Relaxed point defects in IrPS4SbBr3 (P-1)

Each is one defect in a periodic cell, named by the atoms that it adds and removes. Nearby atoms may have rearranged, and its site needn't be the most stable one. Unless it was free, the lattice is the bulk crystal's, which may come from another functional.

Mg in place of one Ir atom (Br18Ir5MgP6S24Sb6, charge -1), loosely relaxed in r2SCAN+rVV10:
60
Lattice="9.333 6.0065 0.1102 -1.2756 12.1332 0.1704 3.5616 -5.1428 13.588" pbc="T T T"
Ir 3.673 4.523 0.077
Ir 8.313 7.554 0.131
Mg 4.349 13.641 0.267
P 2.659 1.694 0.934
S 5.721 3.832 1.047
P 5.327 7.754 1.011
S 1.758 9.757 1.039
S 0.876 0.574 1.093
S 8.392 9.726 1.079
S 3.588 6.614 1.206
P 8.041 13.746 1.151
S 6.358 12.603 1.418
S 2.283 3.526 1.748
S 0.264 6.696 1.808
S 4.919 9.582 1.781
S 6.87 6.778 1.883
S 7.687 15.588 1.931
S 2.734 12.73 2.08
Br 6.562 2.3 4.375
Br 2.598 8.446 4.401
Br 9.264 8.368 4.394
Br 1.306 -1.14 4.515
Br 4.016 4.949 4.597
Br 6.658 10.882 4.788
Sb 2.109 1.225 4.909
Sb 4.774 7.321 5.028
Sb 7.443 13.261 5.167
Br 7.397 5.62 6.296
Br 10.094 11.631 6.436
Br 3.432 11.683 6.382
Br 1.565 1.352 7.41
Br 8.205 1.259 7.479
Br 4.251 7.438 7.51
Sb 4.142 -0.367 8.691
Sb 6.874 5.688 8.784
Sb 9.644 11.677 8.949
Br 4.948 1.986 9.155
Br 7.642 8.052 9.239
Br 9.046 4.534 9.389
Br 2.545 4.637 9.37
Br 10.323 14.076 9.369
Br 5.03 10.63 9.521
S 3.841 -2.582 11.883
S 8.712 0.245 11.974
S 6.617 3.403 12.013
S 4.768 6.324 12.037
S 9.364 9.58 12.022
S 11.414 6.361 12.101
S 5.341 0.33 12.56
S 8.031 6.32 12.584
P 3.582 -0.776 12.753
S 9.851 3.247 12.792
S 3.211 3.27 12.798
P 6.304 5.237 12.808
S 10.698 12.434 12.783
S 5.746 9.356 12.872
P 8.939 11.271 12.973
Ir 5.245 2.435 13.696
Ir 3.293 5.441 13.729
Ir 9.939 5.408 13.743

Mg in place of one Ir atom (Br18Ir5MgP6S24Sb6, charge +1), loosely relaxed in r2SCAN+rVV10:
60
Lattice="9.333 6.0065 0.1102 -1.2756 12.1332 0.1704 3.5616 -5.1428 13.588" pbc="T T T"
Ir 3.65 4.542 0.18
Ir 1.672 7.539 0.168
Ir -0.259 10.583 0.209
Mg 4.355 13.673 0.473
P 2.681 1.692 1.022
S 8.53 9.78 1.012
S 0.882 0.584 1.148
S 1.77 9.705 1.151
P 8.031 13.741 1.187
S 5.724 4.016 1.252
S 3.51 6.596 1.256
S 6.381 12.54 1.456
S 6.633 7.172 1.593
S 5.381 9.159 1.59
S 2.262 3.518 1.83
S 0.228 6.663 1.848
S 7.668 15.587 1.971
S 2.725 12.697 2.175
Br 2.693 8.53 4.316
Br 6.567 2.254 4.367
Br 9.201 8.343 4.366
Br 4.076 5.02 4.52
Br 1.276 -1.157 4.562
Br 6.535 10.754 4.701
Sb 2.039 1.211 5.006
Sb 4.829 7.38 5.063
Sb 7.394 13.112 5.152
Br 0.834 5.61 6.242
Br 7.39 5.692 6.284
Br 3.42 11.704 6.409
Br 4.179 7.448 7.506
Br 10.793 7.326 7.594
Br 6.899 13.21 7.626
Sb 4.148 -0.327 8.704
Sb 6.738 5.688 8.726
Sb 9.616 11.576 8.828
Br 4.996 2.014 9.197
Br 8.842 4.438 9.397
Br 2.506 4.587 9.427
Br 7.56 7.995 9.364
Br 10.197 13.98 9.398
Br 5.009 10.623 9.573
S 3.991 -2.61 11.861
S 11.489 6.401 12.035
S 4.836 6.178 12.078
S 9.153 9.703 12.102
S 8.659 0.466 12.239
S 6.775 3.277 12.236
S 10.129 3.399 12.437
S 5.379 0.327 12.553
P 3.652 -0.777 12.658
S 8.069 6.302 12.677
S 3.174 3.285 12.835
S 10.728 12.441 12.838
P 6.37 5.227 12.962
S 5.809 9.322 12.974
P 8.961 11.337 13.174
P 8.633 2.415 13.675
Ir 11.906 2.472 13.684
Ir 10.051 5.371 13.69

Mg in place of one Ir atom (Br18Ir5MgP6S24Sb6, atomic moments summing to 0.8 μB), loosely relaxed in r2SCAN+rVV10:
60
Lattice="9.333 6.0065 0.1102 -1.2756 12.1332 0.1704 3.5616 -5.1428 13.588" pbc="T T T"
Ir 3.682 4.527 0.101
Ir 8.294 7.502 0.142
Mg 4.347 13.614 0.277
P 2.682 1.699 0.938
P 5.281 7.732 0.924
S 1.766 9.738 1.034
S 0.9 0.557 1.094
S 5.73 3.93 1.074
S 8.392 9.706 1.093
P 8.041 13.728 1.141
S 3.564 6.604 1.219
S 6.362 12.584 1.408
S 2.283 3.52 1.766
S 0.258 6.668 1.798
S 6.855 6.745 1.831
S 4.97 9.534 1.789
S 7.691 15.573 1.922
S 2.76 12.731 2.077
Br 6.576 2.343 4.344
Br 2.613 8.471 4.42
Br 9.246 8.361 4.464
Br 1.312 -1.139 4.565
Br 3.97 4.95 4.573
Br 6.688 10.952 4.746
Sb 2.093 1.226 5.011
Sb 4.763 7.302 5.091
Sb 7.458 13.328 5.194
Br 7.373 5.553 6.305
Br 10.091 11.643 6.43
Br 3.471 11.698 6.398
Br 1.54 1.297 7.496
Br 8.186 1.292 7.494
Br 4.206 7.355 7.56
Sb 4.199 -0.373 8.706
Sb 6.863 5.635 8.792
Sb 9.608 11.712 8.928
Br 4.951 1.995 9.185
Br 7.606 8.011 9.24
Br 9.039 4.503 9.413
Br 2.476 4.606 9.408
Br 10.328 14.105 9.355
Br 5.094 10.634 9.531
S 3.869 -2.622 11.919
S 8.705 0.295 12.004
S 6.631 3.375 12.017
S 4.785 6.318 12.043
S 9.32 9.573 12.045
S 11.424 6.317 12.095
S 5.337 0.304 12.551
S 8.046 6.296 12.582
P 3.585 -0.811 12.771
S 9.865 3.237 12.751
S 3.207 3.253 12.784
P 6.315 5.221 12.802
S 10.718 12.418 12.762
S 5.767 9.364 12.875
P 8.935 11.287 12.959
Ir 5.239 2.419 13.688
Ir 3.299 5.426 13.721
Ir 9.942 5.378 13.742
